Relaxed structures from a DFT study of Al on In's site next to N on O's site in In2O3 (Ia-3)

They can include metastable forms and reference structures, such as a clean host or a free molecule. Learned potentials proposed many of the starting structures, and made any amorphous part.

A periodic cell (AlIn63NO95, charge +2, net moment 1 μB), relaxed in HSE06:
160
Lattice="-10.1395 0 10.1395 -10.1395 0 -10.1395 0 -10.1395 -10.1395" pbc="T T T"
In -10.481 -10.091 -17.749
O -8.956 -9.017 -16.795
O -11.712 -8.939 -16.363
In -10.142 -7.586 -15.558
In -7.623 -9.787 -15.227
O -13.639 -8.937 -14.107
O -9.035 -8.572 -14.031
O -11.263 -6.638 -14.025
O -6.299 -9.004 -13.66
In -4.774 -10.054 -12.747
In -12.67 -7.623 -12.67
In -7.624 -7.59 -12.686
In -10.466 -5.11 -12.696
O -11.32 -9.053 -11.707
O -8.936 -6.2 -11.695
O -6.151 -6.664 -11.35
O -8.547 -8.959 -11.262
O -3.885 -8.681 -11.305
O -14.091 -8.587 -11.335
O -11.705 -6.3 -11.251
O -11.205 -3.605 -11.329
In -10.133 -7.629 -10.474
Al -2.568 -9.346 -10.192
In -12.674 -9.811 -10.138
In -7.582 -5.44 -10.14
In -12.658 -4.767 -10.123
In -15.217 -7.628 -9.803
In -5.078 -7.596 -9.796
In -10.053 -2.662 -9.849
O -11.946 -1.455 -9.467
O -16.796 -8.959 -9.026
O -6.594 -8.956 -9.022
O -1.234 -8.714 -9.05
O -13.658 -6.283 -9.022
O -3.501 -6.27 -9.036
O -8.534 -3.91 -9
O -11.257 -8.586 -8.941
O -9.007 -6.658 -8.943
O -14.102 -3.55 -8.913
O -3.782 -9.045 -8.715
O -14.025 -9.048 -8.568
O -16.426 -6.199 -8.585
O -6.253 -6.191 -8.569
O -11.318 -3.958 -8.559
O -9.08 -1.148 -8.611
In -17.751 -7.602 -7.613
In -12.674 -7.623 -7.606
In -7.587 -7.615 -7.591
In -2.564 -7.593 -7.596
In -14.896 -5.112 -7.584
In -9.781 -5.1 -7.593
In -4.732 -5.052 -7.596
In -12.699 -2.63 -7.562
In -7.611 -2.537 -7.585
O -13.992 -1.126 -6.682
O -8.929 -9.03 -6.629
O -11.334 -6.194 -6.639
O -1.208 -6.193 -6.648
O -16.415 -3.962 -6.636
O -6.261 -3.944 -6.609
O -11.263 -1.553 -6.396
O -16.34 -8.569 -6.268
O -6.144 -8.588 -6.281
O -14.089 -6.643 -6.269
O -3.96 -6.622 -6.26
O -9.03 -3.501 -6.266
O -11.698 -8.944 -6.171
O -18.72 -6.262 -6.194
O -8.561 -6.269 -6.178
O -13.67 -3.896 -6.156
O -3.504 -3.859 -6.163
O -6.644 -1.193 -6.176
In -10.128 -7.61 -5.413
In -15.227 -2.532 -5.413
In -5.052 -2.523 -5.369
In -7.597 -9.807 -5.068
In -12.661 -5.418 -5.072
In -2.536 -5.395 -5.056
In -17.752 -4.725 -5.072
In -7.595 -4.727 -5.065
In -12.687 -0.334 -5.097
In -15.233 -7.57 -4.752
In -10.133 -2.527 -4.753
In -5.069 -7.599 -4.722
O -13.661 -8.913 -3.968
O -16.779 -6.256 -3.954
O -11.693 -3.86 -3.978
O -9.038 -8.578 -3.859
O -11.236 -6.619 -3.879
O -6.624 -6.254 -3.95
O -1.567 -3.856 -3.928
O -16.322 -3.502 -3.875
O -6.155 -3.487 -3.852
O -14.087 -1.554 -3.901
O -8.552 -1.192 -3.95
O -3.915 -1.531 -3.711
O -11.316 -1.11 -3.575
O -6.266 -9.021 -3.508
O -14.015 -6.181 -3.508
O -3.864 -6.167 -3.479
O -19.08 -3.965 -3.506
O -8.928 -3.943 -3.513
In -12.658 -7.571 -2.578
In -12.673 -2.527 -2.555
In -9.817 -10.122 -2.506
In -7.605 -7.604 -2.543
In -15.547 -5.057 -2.537
In -5.396 -5.069 -2.528
In -10.471 -5.044 -2.539
In -17.736 -2.533 -2.548
In -7.581 -2.534 -2.545
In -14.866 -0.001 -2.539
In -9.785 -0.006 -2.545
In -2.441 -2.514 -2.443
O -8.951 -6.188 -1.572
O -14.008 -3.946 -1.567
O -16.403 -1.114 -1.561
O -11.431 -8.99 -1.493
O -3.874 -3.85 -1.514
O -6.06 -1.136 -1.495
O -6.187 -6.638 -1.195
O -11.239 -3.476 -1.209
O -19.158 -1.581 -1.205
O -8.947 -1.567 -1.195
O -8.61 -8.949 -1.113
O -11.717 -6.248 -1.117
O -16.776 -3.888 -1.115
O -6.662 -3.902 -1.121
O -13.64 -1.201 -1.129
In -10.15 -7.594 -0.362
N -2.59 -1.085 -0.374
In -15.217 -2.532 -0.342
In -5.164 -2.663 -0.25
In -7.634 -5.441 0.001
In -12.676 -4.702 -0.001
In -17.762 -0.349 -0.007
In -7.584 -0.339 0.014
In -10.128 -2.531 0.342
O -8.574 -3.888 1.117
O -11.705 -1.2 1.129
O -9.079 -6.669 1.2
O -14.104 -3.49 1.208
O -16.373 -1.569 1.202
O -6.197 -1.583 1.214
O -11.341 -3.947 1.562
O -8.944 -1.113 1.562
In -9.81 -5.064 2.534
In -15.561 -0.007 2.545
In -10.479 -0.003 2.545
In -5.368 0 2.505
In -12.672 -2.528 2.553
In -7.626 -2.533 2.559
O -14.027 -1.111 3.582
O -9.039 -3.504 3.877
O -11.26 -1.56 3.9
O -6.618 -1.191 3.947
In -12.655 -0.332 5.097
In -10.134 -2.534 5.426
O -8.581 -1.191 6.19
O -11.329 -1.089 6.672

A periodic cell (AlIn63NO95, charge +1), relaxed in HSE06:
160
Lattice="-10.1395 0 10.1395 -10.1395 0 -10.1395 0 -10.1395 -10.1395" pbc="T T T"
In -10.467 -10.064 -17.712
O -8.938 -9.006 -16.773
O -11.708 -8.926 -16.332
In -10.138 -7.576 -15.545
In -7.605 -9.786 -15.208
O -13.644 -8.946 -14.103
O -9.028 -8.569 -14.021
O -11.262 -6.632 -14.02
O -6.276 -8.994 -13.652
In -4.744 -10.051 -12.708
In -12.674 -7.62 -12.674
In -7.614 -7.591 -12.676
In -10.474 -5.095 -12.69
O -11.326 -9.055 -11.713
O -8.934 -6.195 -11.699
O -8.555 -8.957 -11.257
O -3.858 -8.674 -11.281
O -14.094 -8.588 -11.334
O -6.15 -6.662 -11.343
O -11.701 -6.304 -11.251
O -11.199 -3.597 -11.329
In -10.133 -7.626 -10.479
Al -2.575 -9.615 -10.18
In -12.675 -9.809 -10.141
In -7.593 -5.426 -10.136
In -12.675 -4.77 -10.137
In -10.133 -2.585 -9.851
In -15.217 -7.625 -9.8
In -5.055 -7.619 -9.803
O -16.799 -8.96 -9.024
O -6.608 -8.943 -9.027
O -1.242 -8.762 -9.032
O -13.647 -6.303 -9.022
O -3.503 -6.275 -9.031
O -8.569 -3.881 -9.019
O -11.256 -8.588 -8.944
O -9.021 -6.64 -8.943
O -14.111 -3.594 -8.901
O -3.793 -9.093 -8.703
O -14.027 -9.054 -8.569
O -16.422 -6.198 -8.58
O -6.255 -6.19 -8.577
O -11.334 -3.899 -8.575
O -9.107 -1.126 -8.616
In -17.745 -7.594 -7.609
In -12.674 -7.623 -7.605
In -7.594 -7.604 -7.598
In -2.564 -7.623 -7.618
In -14.887 -5.105 -7.584
In -9.799 -5.069 -7.606
In -4.736 -5.062 -7.596
In -12.736 -2.562 -7.628
In -7.625 -2.54 -7.598
O -1.21 -6.2 -6.654
O -14.01 -1.113 -6.66
O -8.936 -9.023 -6.632
O -11.336 -6.179 -6.644
O -16.414 -3.966 -6.63
O -6.27 -3.944 -6.619
O -11.272 -1.539 -6.406
O -16.329 -8.568 -6.264
O -6.159 -8.583 -6.279
O -14.086 -6.639 -6.262
O -3.958 -6.637 -6.271
O -9.037 -3.492 -6.266
O -11.702 -8.943 -6.176
O -18.719 -6.258 -6.188
O -8.57 -6.255 -6.184
O -13.655 -3.875 -6.161
O -3.512 -3.865 -6.169
O -6.655 -1.192 -6.188
In -10.132 -7.601 -5.416
In -15.221 -2.536 -5.412
In -5.06 -2.522 -5.371
In -7.601 -9.806 -5.069
In -12.667 -5.41 -5.066
In -2.54 -5.398 -5.058
In -17.751 -4.719 -5.07
In -7.597 -4.723 -5.059
In -12.689 -0.338 -5.093
In -15.218 -7.574 -4.738
In -5.074 -7.598 -4.723
In -10.132 -2.525 -4.748
O -13.643 -8.915 -3.957
O -16.776 -6.253 -3.954
O -11.687 -3.865 -3.969
O -9.04 -8.574 -3.863
O -11.244 -6.631 -3.869
O -6.63 -6.253 -3.944
O -1.574 -3.853 -3.928
O -16.319 -3.501 -3.869
O -6.161 -3.493 -3.861
O -14.087 -1.561 -3.89
O -8.549 -1.193 -3.945
O -3.941 -1.523 -3.742
O -11.317 -1.115 -3.573
O -6.271 -9.021 -3.505
O -14.006 -6.188 -3.491
O -3.873 -6.188 -3.498
O -19.08 -3.963 -3.508
O -8.926 -3.94 -3.503
In -12.672 -2.534 -2.55
In -9.824 -10.128 -2.515
In -12.65 -7.604 -2.534
In -7.611 -7.598 -2.538
In -15.546 -5.065 -2.534
In -10.464 -5.058 -2.534
In -5.39 -5.059 -2.509
In -17.741 -2.535 -2.546
In -7.56 -2.535 -2.517
In -14.869 -0.003 -2.54
In -9.782 -0.009 -2.541
In -2.463 -2.48 -2.417
O -8.95 -6.19 -1.555
O -14.008 -3.952 -1.563
O -16.405 -1.115 -1.561
O -11.427 -9.077 -1.461
O -3.846 -3.945 -1.544
O -6.125 -1.095 -1.535
O -6.189 -6.639 -1.191
O -11.246 -3.492 -1.205
O -19.162 -1.573 -1.206
O -8.971 -1.57 -1.194
O -8.607 -8.946 -1.115
O -11.702 -6.269 -1.106
O -16.775 -3.886 -1.114
O -6.601 -3.855 -1.092
O -13.642 -1.204 -1.126
N -3.077 -1.256 -0.586
In -10.167 -7.631 -0.335
In -15.22 -2.535 -0.342
In -4.977 -2.504 -0.276
In -7.608 -5.408 -0.009
In -12.676 -4.716 0
In -17.768 -0.346 -0.013
In -7.58 -0.349 0.008
In -10.134 -2.533 0.343
O -2.03 -1.313 0.556
O -8.585 -3.892 1.116
O -11.71 -1.202 1.122
O -9.076 -6.675 1.203
O -14.11 -3.495 1.205
O -16.387 -1.569 1.195
O -6.195 -1.576 1.209
O -11.347 -3.951 1.562
O -8.947 -1.117 1.562
In -9.812 -5.069 2.531
In -12.68 -2.531 2.547
In -7.611 -2.539 2.541
In -15.568 -0.007 2.543
In -10.48 -0.005 2.541
In -5.386 -0.001 2.501
O -14.033 -1.115 3.565
O -9.038 -3.502 3.871
O -11.266 -1.562 3.883
O -6.625 -1.195 3.951
In -12.664 -0.337 5.093
In -10.145 -2.538 5.419
O -8.578 -1.193 6.189
O -11.321 -1.094 6.636

A periodic cell (AlIn63NO95, net moment 1 μB), relaxed in HSE06:
160
Lattice="-10.1395 0 10.1395 -10.1395 0 -10.1395 0 -10.1395 -10.1395" pbc="T T T"
In -10.53 -10.1 -17.771
O -8.982 -9.03 -16.782
O -11.85 -8.872 -16.444
In -10.182 -7.632 -15.602
In -7.619 -9.791 -15.206
O -13.64 -8.945 -14.098
O -11.253 -6.647 -14.053
O -9.04 -8.572 -14.028
O -6.265 -9.027 -13.64
In -9.798 -10.137 -12.676
In -12.676 -7.602 -12.692
In -7.603 -7.605 -12.671
In -10.485 -5.072 -12.693
O -11.334 -9.017 -11.711
O -8.949 -6.184 -11.71
O -8.569 -8.944 -11.251
O -14.091 -8.568 -11.341
O -3.958 -8.591 -11.31
O -6.18 -6.641 -11.313
O -11.711 -6.263 -11.279
O -11.253 -3.506 -11.339
In -10.137 -7.6 -10.49
In -12.674 -9.79 -10.143
In -2.563 -9.768 -10.089
In -7.593 -5.414 -10.141
In -12.673 -4.727 -10.146
In -15.209 -7.604 -9.798
In -10.139 -2.528 -9.799
In -5.006 -7.58 -9.748
O -16.777 -8.946 -9.021
O -6.586 -8.931 -9.025
O -9.001 -6.637 -8.951
N -3.273 -6.425 -9.004
O -13.638 -6.266 -9.027
O -8.57 -3.874 -9.022
O -11.708 -1.178 -9.028
O -11.252 -8.564 -8.949
O -1.209 -8.461 -8.871
O -14.088 -3.508 -8.949
O -14.017 -9.026 -8.572
O -16.4 -6.188 -8.576
O -11.329 -3.946 -8.578
O -8.96 -1.099 -8.576
O -6.23 -6.159 -8.549
O -3.778 -8.983 -8.425
In -10.484 -10.137 -7.606
In -5.377 -10.124 -7.597
In -17.75 -7.603 -7.605
In -12.674 -7.605 -7.605
In -7.593 -7.605 -7.608
Al -2.502 -7.649 -7.609
In -14.863 -5.073 -7.605
In -9.791 -5.069 -7.608
In -4.729 -5.071 -7.553
In -12.671 -2.537 -7.604
In -7.618 -2.524 -7.6
O -1.249 -6.312 -6.762
O -8.942 -9.02 -6.641
O -11.331 -6.185 -6.643
O -16.405 -3.961 -6.634
O -6.269 -3.947 -6.616
O -14.021 -1.15 -6.632
O -3.843 -6.75 -6.411
O -16.343 -8.571 -6.261
O -6.19 -8.567 -6.263
O -14.096 -6.645 -6.261
O -9.035 -3.497 -6.263
O -11.256 -1.527 -6.267
O -11.707 -8.947 -6.186
O -18.742 -6.269 -6.189
O -8.57 -6.261 -6.192
O -13.637 -3.887 -6.187
O -3.508 -3.903 -6.17
O -6.644 -1.187 -6.183
In -10.136 -7.605 -5.418
In -15.212 -2.543 -5.408
In -5.079 -2.53 -5.401
In -7.603 -9.799 -5.067
In -2.496 -5.463 -5.141
In -12.674 -5.42 -5.066
In -17.753 -4.735 -5.074
In -7.616 -4.723 -5.062
In -12.69 -0.319 -5.102
In -5.04 -7.611 -4.775
In -15.213 -7.608 -4.72
In -10.15 -2.521 -4.728
O -16.779 -6.267 -3.952
O -6.622 -6.269 -3.977
O -11.708 -3.872 -3.953
O -1.564 -3.895 -3.979
O -8.577 -1.195 -3.951
O -13.643 -8.951 -3.943
O -9.027 -8.576 -3.874
O -11.257 -6.642 -3.884
O -16.324 -3.514 -3.873
O -6.191 -3.501 -3.869
O -14.096 -1.561 -3.876
O -3.953 -1.568 -3.871
O -3.872 -6.188 -3.581
O -6.256 -9.02 -3.513
O -14.016 -6.194 -3.496
O -19.082 -3.956 -3.505
O -8.951 -3.95 -3.503
O -11.345 -1.1 -3.515
In -5.405 -5.078 -2.556
In -9.801 -10.138 -2.524
In -12.672 -7.618 -2.528
In -7.602 -7.606 -2.539
In -15.549 -5.076 -2.523
In -10.483 -5.072 -2.537
In -17.741 -2.535 -2.538
In -12.677 -2.532 -2.532
In -7.61 -2.535 -2.526
In -2.533 -2.542 -2.538
In -14.869 -0.002 -2.536
In -4.725 -0.005 -2.521
O -8.943 -6.187 -1.568
O -3.872 -3.969 -1.579
O -16.404 -1.116 -1.561
O -6.267 -1.116 -1.563
O -11.338 -9.036 -1.524
O -14.011 -3.953 -1.549
O -6.175 -6.635 -1.207
O -11.258 -3.509 -1.181
O -19.162 -1.569 -1.196
O -9.025 -1.559 -1.19
O -8.582 -8.94 -1.106
O -11.697 -6.273 -1.143
O -16.775 -3.874 -1.114
O -6.628 -3.878 -1.119
O -13.647 -1.195 -1.106
O -3.502 -1.198 -1.101
In -10.165 -7.602 -0.317
In -15.209 -2.544 -0.334
In -5.068 -2.538 -0.344
In -7.602 -5.413 -0.008
In -12.654 -4.738 0.026
In -17.747 -0.342 0
In -7.588 -0.332 0.007
In -10.133 -2.528 0.35
O -8.573 -3.882 1.116
O -11.712 -1.185 1.12
O -9.013 -6.643 1.185
O -14.116 -3.546 1.228
O -16.326 -1.57 1.199
O -6.174 -1.556 1.199
O -11.319 -3.915 1.59
O -8.938 -1.106 1.567
In -9.824 -5.098 2.523
In -12.678 -2.533 2.542
In -7.603 -2.537 2.535
In -15.558 0.001 2.537
O -14.023 -1.127 3.509
O -9.033 -3.517 3.87
O -11.26 -1.563 3.88
O -6.632 -1.189 3.952
In -12.672 -0.345 5.075
In -10.138 -2.539 5.411
O -8.576 -1.195 6.187
O -11.334 -1.118 6.64

A periodic cell (AlIn63NO95, charge +2, net moment 1 μB), relaxed in DD-r2SCAN (23.2% exact exchange):
160
Lattice="-10.079 0 10.079 -10.079 0 -10.079 0 -10.079 -10.079" pbc="T T T"
In -10.423 -10.03 -17.647
O -8.903 -8.966 -16.696
O -11.644 -8.882 -16.262
In -10.083 -7.542 -15.464
In -7.58 -9.728 -15.136
O -13.558 -8.88 -14.025
O -8.985 -8.52 -13.943
O -11.194 -6.599 -13.938
O -6.264 -8.952 -13.576
In -4.745 -9.991 -12.666
In -12.595 -7.576 -12.594
In -7.579 -7.542 -12.609
In -10.404 -5.078 -12.619
O -11.255 -8.999 -11.635
O -8.882 -6.158 -11.623
O -14.01 -8.532 -11.268
O -6.113 -6.623 -11.285
O -11.142 -3.575 -11.265
O -8.496 -8.901 -11.191
O -3.864 -8.625 -11.235
O -11.636 -6.26 -11.181
In -10.072 -7.581 -10.409
In -12.599 -9.751 -10.076
Al -2.553 -9.288 -10.125
In -7.538 -5.403 -10.079
In -12.584 -4.737 -10.063
In -9.999 -2.639 -9.788
In -15.127 -7.581 -9.742
In -5.049 -7.547 -9.737
O -11.872 -1.43 -9.384
O -16.697 -8.901 -8.973
O -6.555 -8.897 -8.969
O -1.225 -8.652 -8.992
O -13.576 -6.245 -8.97
O -3.48 -6.233 -8.983
O -11.188 -8.532 -8.883
O -8.956 -6.617 -8.886
O -8.484 -3.882 -8.949
O -14.019 -3.526 -8.859
O -3.759 -8.994 -8.658
O -9.021 -1.137 -8.557
O -13.939 -8.995 -8.515
O -16.33 -6.156 -8.531
O -6.218 -6.148 -8.516
O -11.252 -3.936 -8.509
In -5.335 -10.075 -7.585
In -17.646 -7.555 -7.565
In -12.599 -7.575 -7.558
In -7.542 -7.567 -7.544
In -2.55 -7.545 -7.548
In -14.807 -5.078 -7.538
In -9.723 -5.066 -7.547
In -4.705 -5.019 -7.549
In -12.621 -2.608 -7.52
In -7.568 -2.519 -7.539
O -8.874 -8.976 -6.588
O -11.268 -6.151 -6.598
O -1.204 -6.151 -6.608
O -16.319 -3.938 -6.596
O -6.226 -3.92 -6.569
O -13.906 -1.115 -6.639
O -11.191 -1.543 -6.355
O -16.24 -8.517 -6.231
O -6.105 -8.533 -6.244
O -14.008 -6.603 -6.231
O -3.941 -6.581 -6.223
O -18.609 -6.225 -6.152
O -8.98 -3.479 -6.23
O -11.63 -8.886 -6.129
O -8.509 -6.232 -6.136
O -13.588 -3.868 -6.118
O -3.484 -3.832 -6.122
O -6.604 -1.186 -6.135
In -10.067 -7.561 -5.379
In -15.134 -2.515 -5.38
In -5.023 -2.506 -5.335
In -12.611 -0.33 -5.064
In -7.553 -9.746 -5.035
In -12.587 -5.383 -5.041
In -2.522 -5.364 -5.027
In -17.647 -4.694 -5.04
In -7.551 -4.696 -5.033
In -5.04 -7.551 -4.691
In -15.142 -7.524 -4.722
In -10.074 -2.508 -4.725
O -11.625 -3.833 -3.955
O -13.58 -8.859 -3.943
O -11.168 -6.578 -3.851
O -16.68 -6.218 -3.933
O -6.587 -6.217 -3.926
O -1.557 -3.834 -3.911
O -14.006 -1.543 -3.873
O -8.501 -1.186 -3.927
O -8.989 -8.525 -3.831
O -16.223 -3.478 -3.849
O -6.117 -3.464 -3.826
O -3.898 -1.523 -3.687
O -6.232 -8.967 -3.484
O -13.931 -6.141 -3.485
O -3.839 -6.125 -3.456
O -18.965 -3.941 -3.481
O -8.874 -3.919 -3.489
O -11.252 -1.098 -3.549
In -12.583 -7.526 -2.56
In -9.763 -10.06 -2.488
In -7.562 -7.557 -2.524
In -15.455 -5.025 -2.521
In -10.409 -5.012 -2.523
In -5.366 -5.037 -2.51
In -17.631 -2.515 -2.531
In -12.598 -2.51 -2.537
In -7.536 -2.516 -2.527
In -14.779 0.001 -2.523
In -9.728 -0.005 -2.526
In -2.434 -2.51 -2.441
O -8.898 -6.146 -1.56
O -13.924 -3.923 -1.557
O -16.31 -1.102 -1.55
O -11.366 -8.946 -1.48
O -3.852 -3.829 -1.507
O -6.028 -1.126 -1.484
O -6.149 -6.597 -1.187
O -11.17 -3.454 -1.202
O -19.05 -1.568 -1.198
O -8.897 -1.555 -1.187
O -8.559 -8.891 -1.099
O -11.649 -6.214 -1.106
O -16.677 -3.859 -1.105
O -6.624 -3.874 -1.109
O -13.559 -1.194 -1.117
In -10.09 -7.546 -0.356
N -2.596 -1.082 -0.357
In -15.127 -2.514 -0.337
In -5.131 -2.643 -0.246
In -7.589 -5.405 0.004
In -12.6 -4.673 0.001
In -17.658 -0.344 -0.004
In -7.539 -0.334 0.016
In -10.068 -2.513 0.341
O -8.522 -3.859 1.11
O -11.636 -1.193 1.122
O -9.028 -6.626 1.198
O -14.022 -3.466 1.204
O -16.272 -1.557 1.198
O -6.156 -1.569 1.212
O -11.275 -3.924 1.555
O -8.889 -1.101 1.555
In -9.752 -5.031 2.521
In -12.597 -2.51 2.539
In -7.58 -2.514 2.545
In -15.467 -0.005 2.531
In -10.416 0 2.531
O -13.941 -1.099 3.561
O -8.988 -3.48 3.854
O -11.19 -1.548 3.877
O -6.58 -1.182 3.929
In -12.58 -0.328 5.068
In -10.074 -2.517 5.394
O -8.533 -1.183 6.153
O -11.268 -1.083 6.637

A periodic cell (AlIn63NO95, charge +1), relaxed in DD-r2SCAN (23.2% exact exchange):
160
Lattice="-10.079 0 10.079 -10.079 0 -10.079 0 -10.079 -10.079" pbc="T T T"
In -10.405 -10.004 -17.61
O -8.881 -8.957 -16.673
O -11.637 -8.872 -16.232
In -10.076 -7.532 -15.451
In -7.558 -9.729 -15.115
O -13.561 -8.89 -14.022
O -8.975 -8.518 -13.934
O -11.191 -6.594 -13.934
O -6.238 -8.946 -13.566
In -4.71 -9.993 -12.624
In -12.598 -7.574 -12.598
In -7.567 -7.546 -12.6
In -10.41 -5.065 -12.613
O -11.26 -9.002 -11.643
O -8.878 -6.155 -11.629
O -14.012 -8.535 -11.269
O -6.11 -6.622 -11.277
O -11.132 -3.573 -11.264
O -8.503 -8.901 -11.187
O -3.834 -8.617 -11.211
O -11.63 -6.267 -11.18
In -10.071 -7.58 -10.415
In -12.598 -9.75 -10.08
Al -2.556 -9.556 -10.116
In -7.547 -5.391 -10.076
In -12.598 -4.74 -10.076
In -10.074 -2.565 -9.792
In -15.126 -7.579 -9.741
In -5.023 -7.571 -9.744
O -16.697 -8.904 -8.971
O -6.568 -8.887 -8.976
O -1.231 -8.702 -8.976
O -13.564 -6.266 -8.97
O -3.48 -6.237 -8.979
O -8.517 -3.854 -8.969
O -11.184 -8.536 -8.888
O -8.969 -6.6 -8.887
O -14.029 -3.57 -8.847
O -3.767 -9.04 -8.647
O -9.046 -1.116 -8.564
O -13.939 -9.001 -8.517
O -16.324 -6.157 -8.527
O -6.219 -6.149 -8.525
O -11.268 -3.876 -8.523
In -5.351 -10.078 -7.593
In -12.597 -7.577 -7.559
In -7.548 -7.558 -7.553
In -2.547 -7.576 -7.571
In -17.637 -7.549 -7.561
In -9.741 -5.037 -7.562
In -4.707 -5.03 -7.55
In -12.658 -2.542 -7.585
In -7.579 -2.523 -7.553
In -14.797 -5.075 -7.537
O -8.88 -8.97 -6.593
O -1.204 -6.16 -6.614
O -11.269 -6.138 -6.605
O -16.317 -3.944 -6.591
O -6.233 -3.921 -6.58
O -13.923 -1.102 -6.619
O -11.2 -1.531 -6.367
O -16.227 -8.516 -6.227
O -6.119 -8.53 -6.243
O -14.003 -6.6 -6.224
O -3.936 -6.597 -6.235
O -8.985 -3.471 -6.231
O -11.631 -8.887 -6.135
O -18.606 -6.222 -6.147
O -8.517 -6.219 -6.145
O -13.571 -3.849 -6.124
O -3.49 -3.839 -6.129
O -6.614 -1.187 -6.147
In -10.07 -7.554 -5.383
In -15.129 -2.52 -5.38
In -5.029 -2.505 -5.337
In -12.612 -0.335 -5.061
In -7.555 -9.746 -5.039
In -12.59 -5.377 -5.036
In -2.524 -5.365 -5.028
In -17.644 -4.692 -5.039
In -7.552 -4.694 -5.029
In -5.044 -7.552 -4.695
In -15.125 -7.531 -4.707
In -10.073 -2.508 -4.722
O -13.559 -8.861 -3.932
O -16.675 -6.218 -3.933
O -6.591 -6.217 -3.922
O -11.617 -3.839 -3.948
O -1.565 -3.829 -3.908
O -14.005 -1.551 -3.864
O -8.498 -1.188 -3.924
O -8.989 -8.522 -3.837
O -11.173 -6.591 -3.843
O -16.218 -3.479 -3.844
O -6.122 -3.473 -3.835
O -3.92 -1.517 -3.717
O -6.235 -8.969 -3.484
O -13.919 -6.149 -3.469
O -3.847 -6.147 -3.477
O -18.964 -3.941 -3.485
O -8.872 -3.918 -3.482
O -11.251 -1.104 -3.55
In -9.766 -10.066 -2.499
In -12.572 -7.557 -2.517
In -7.565 -7.553 -2.521
In -15.452 -5.034 -2.519
In -10.401 -5.026 -2.518
In -5.358 -5.029 -2.495
In -17.635 -2.518 -2.53
In -12.595 -2.517 -2.534
In -7.515 -2.518 -2.502
In -14.781 -0.002 -2.525
In -9.724 -0.009 -2.525
In -2.449 -2.471 -2.409
O -13.922 -3.929 -1.554
O -16.309 -1.104 -1.552
O -11.358 -9.027 -1.452
O -8.894 -6.149 -1.545
O -3.822 -3.923 -1.537
O -6.092 -1.088 -1.524
O -6.148 -6.599 -1.185
O -11.176 -3.469 -1.199
O -19.051 -1.562 -1.201
O -8.921 -1.56 -1.188
O -8.554 -8.889 -1.104
O -11.632 -6.232 -1.096
O -16.675 -3.859 -1.105
O -6.563 -3.83 -1.081
O -13.56 -1.197 -1.116
N -3.064 -1.246 -0.586
In -10.105 -7.583 -0.332
In -15.128 -2.518 -0.339
In -4.954 -2.496 -0.275
In -7.562 -5.376 -0.006
In -12.6 -4.687 0.001
In -17.661 -0.342 -0.011
In -7.534 -0.345 0.009
In -10.073 -2.517 0.341
O -2.007 -1.299 0.561
O -8.532 -3.866 1.108
O -11.64 -1.196 1.113
O -9.023 -6.634 1.2
O -14.027 -3.472 1.2
O -16.284 -1.558 1.19
O -6.154 -1.567 1.205
O -11.28 -3.929 1.554
O -8.89 -1.106 1.554
In -9.753 -5.038 2.518
In -12.603 -2.515 2.532
In -7.565 -2.523 2.527
In -15.472 -0.007 2.529
In -10.415 -0.004 2.527
O -13.945 -1.104 3.544
O -8.986 -3.48 3.847
O -11.194 -1.552 3.858
O -6.584 -1.188 3.93
In -12.587 -0.334 5.063
In -10.083 -2.521 5.387
O -8.526 -1.187 6.149
O -11.255 -1.086 6.597
